Relaxed structures from a DFT study of RuCp2 adsorbed on a free monolayer of WSe2

They can include metastable forms and reference structures, such as a clean host or a free molecule. Learned potentials proposed many of the starting structures, and made any amorphous part.

A slab (C10H10RuSe32W16), relaxed in r2SCAN+rVV10 with the first atom held:
69
Lattice="13.1999 0 0 -6.5999 11.4314 0 0 0 24" pbc="T T F"
Se 1.65 0.953 5
Se 4.952 0.954 5.003
Se 8.249 0.955 5.002
Se 11.55 0.953 5.002
Se 0 3.811 5.001
Se 3.301 3.812 5.002
Se 6.6 3.811 5.003
Se 9.899 3.812 5.003
Se -1.649 6.67 5.001
Se 1.65 6.67 5
Se 4.951 6.668 5.002
Se 8.25 6.668 5.003
Se -3.3 9.527 5.001
Se 0.001 9.527 5.001
Se 3.301 9.527 5.001
Se 6.6 9.527 5.002
W 0 1.906 6.666
W 3.299 1.905 6.664
W 6.601 1.908 6.669
W 9.9 1.906 6.666
W -1.649 4.765 6.665
W 1.649 4.765 6.665
W 4.952 4.763 6.669
W 8.248 4.763 6.668
W -3.298 7.622 6.665
W 0.001 7.622 6.666
W 3.3 7.622 6.665
W 6.6 7.622 6.666
W -4.95 10.479 6.666
W -1.649 10.478 6.665
W 1.65 10.479 6.665
W 4.95 10.479 6.667
Se 1.65 0.953 8.33
Se 4.947 0.952 8.328
Se 8.252 0.951 8.331
Se 11.55 0.953 8.332
Se 0 3.811 8.33
Se 3.297 3.809 8.328
Se 6.6 3.812 8.339
Se 9.902 3.813 8.329
Se -1.649 6.669 8.331
Se 1.651 6.669 8.331
Se 4.949 6.672 8.33
Se 8.252 6.669 8.329
Se -3.3 9.527 8.33
Se 0.001 9.527 8.331
Se 3.3 9.527 8.331
Se 6.6 9.527 8.332
H 6.394 1.603 10.809
H 4.557 4.767 10.802
H 8.724 2.965 10.968
H 6.883 6.132 10.98
C 6.892 1.909 11.716
C 5.063 5.048 11.713
C 8.124 2.629 11.801
C 6.293 5.769 11.807
Ru 6.54 3.808 12.727
C 6.436 1.656 13.045
C 4.611 4.769 13.039
C 8.428 2.821 13.183
C 6.601 5.935 13.192
H 5.535 1.127 13.316
H 3.707 4.241 13.302
H 9.296 3.327 13.577
H 7.465 6.443 13.593
C 7.385 2.219 13.952
C 5.562 5.317 13.953
H 7.327 2.192 15.029
H 5.503 5.276 15.03

A slab (C10H10RuSe32W16), relaxed in r2SCAN+rVV10 with the first atom held:
69
Lattice="13.1999 0 0 -6.5999 11.4314 0 0 0 24" pbc="T T F"
Se 1.65 0.953 5
Se 4.952 0.952 5.009
Se 8.249 0.952 5.012
Se 11.548 0.952 5.008
Se 0 3.813 5.009
Se 3.3 3.814 5.009
Se 6.6 3.811 5.013
Se 9.899 3.812 5.012
Se -1.649 6.67 5.013
Se 1.65 6.67 5.014
Se 4.949 6.669 5.013
Se 8.25 6.669 5.013
Se -3.298 9.526 5.01
Se 0.001 9.526 5.014
Se 3.299 9.526 5.014
Se 6.598 9.526 5.009
W 0.001 1.905 6.67
W 3.299 1.905 6.668
W 6.599 1.905 6.677
W 9.899 1.906 6.674
W -1.65 4.764 6.676
W 1.65 4.763 6.676
W 4.95 4.763 6.677
W 8.25 4.764 6.678
W -3.3 7.622 6.677
W 0 7.622 6.679
W 3.3 7.622 6.679
W 6.6 7.622 6.676
W -4.95 10.481 6.67
W -1.65 10.48 6.676
W 1.65 10.48 6.678
W 4.951 10.48 6.675
Se 1.651 0.954 8.327
Se 4.945 0.955 8.34
Se 8.25 0.954 8.341
Se 11.552 0.955 8.337
Se 0.001 3.808 8.339
Se 3.299 3.806 8.34
Se 6.599 3.811 8.341
Se 9.901 3.81 8.341
Se -1.651 6.668 8.342
Se 1.65 6.667 8.342
Se 4.951 6.669 8.342
Se 8.25 6.67 8.342
Se -3.303 9.53 8.341
Se -0.001 9.528 8.342
Se 3.302 9.528 8.342
Se 6.603 9.529 8.339
H -0.599 2.3 11.392
H 6.038 11.034 11.365
C 0.296 0.247 11.479
C 0.277 1.677 11.493
H -4.601 10.232 11.65
C -4.947 11.254 11.631
C 2.472 0.99 11.74
C 1.621 2.136 11.654
H 1.939 3.167 11.693
H 3.545 1.004 11.855
Ru 1.052 0.952 13.394
H 5.627 10.961 14.945
H -1.049 2.225 14.975
C 13.075 0.187 15.057
C -0.165 1.614 15.073
C 1.171 2.092 15.245
C -5.364 11.213 15.22
C 2.037 0.959 15.336
H 1.472 3.126 15.302
H -5.005 10.196 15.252
H 3.106 0.988 15.472

A slab (C10H10RuSe32W16), relaxed in r2SCAN+rVV10 with the first atom held:
69
Lattice="13.1999 0 0 -6.5999 11.4314 0 0 0 24" pbc="T T F"
Se 1.65 0.953 5
Se 4.949 0.955 4.999
Se 8.25 0.955 4.998
Se 11.552 0.955 5
Se 0.001 3.812 4.995
Se 3.3 3.811 4.998
Se 6.601 3.812 4.997
Se 9.9 3.812 4.995
Se -1.649 6.672 4.993
Se 1.652 6.67 4.996
Se 4.952 6.672 4.997
Se 8.249 6.671 4.995
Se -3.3 9.532 4.997
Se 0 9.53 4.997
Se 3.301 9.529 4.998
Se 6.601 9.529 4.999
W 0.001 1.91 6.664
W 3.299 1.906 6.664
W 6.6 1.908 6.663
W 9.899 1.908 6.661
W -1.649 4.766 6.657
W 1.649 4.765 6.661
W 4.952 4.767 6.66
W 8.251 4.766 6.66
W -3.301 7.625 6.658
W 0.002 7.624 6.658
W 3.301 7.623 6.661
W 6.601 7.624 6.662
W -4.95 10.482 6.665
W -1.65 10.481 6.663
W 1.65 10.481 6.662
W 4.951 10.48 6.663
Se 1.65 0.956 8.332
Se 4.95 0.955 8.328
Se 8.25 0.955 8.327
Se 11.548 0.955 8.325
Se -0.003 3.819 8.328
Se 3.302 3.815 8.323
Se 6.601 3.814 8.326
Se 9.901 3.814 8.325
Se -1.651 6.674 8.316
Se 1.651 6.67 8.325
Se 4.951 6.671 8.326
Se 8.253 6.671 8.326
Se -3.299 9.527 8.328
Se 0 9.527 8.327
Se 3.3 9.528 8.327
Se 6.6 9.528 8.329
H -0.421 2.097 10.877
H 1.897 3.492 10.913
H -2.317 5.24 10.936
H 0.001 6.636 10.963
C 0.115 2.422 11.756
C 1.339 3.159 11.776
C -1.763 5.54 11.813
C -0.538 6.277 11.827
Ru -0.214 4.331 12.758
C -0.277 2.182 13.108
C 1.704 3.373 13.14
C -2.134 5.274 13.166
C -0.153 6.465 13.189
H 12.042 1.647 13.426
H 2.582 3.895 13.487
H 10.185 4.739 13.488
H 0.725 6.988 13.533
C 0.705 2.77 13.964
C -1.14 5.846 14.017
H 0.695 2.757 15.042
H -1.137 5.819 15.095
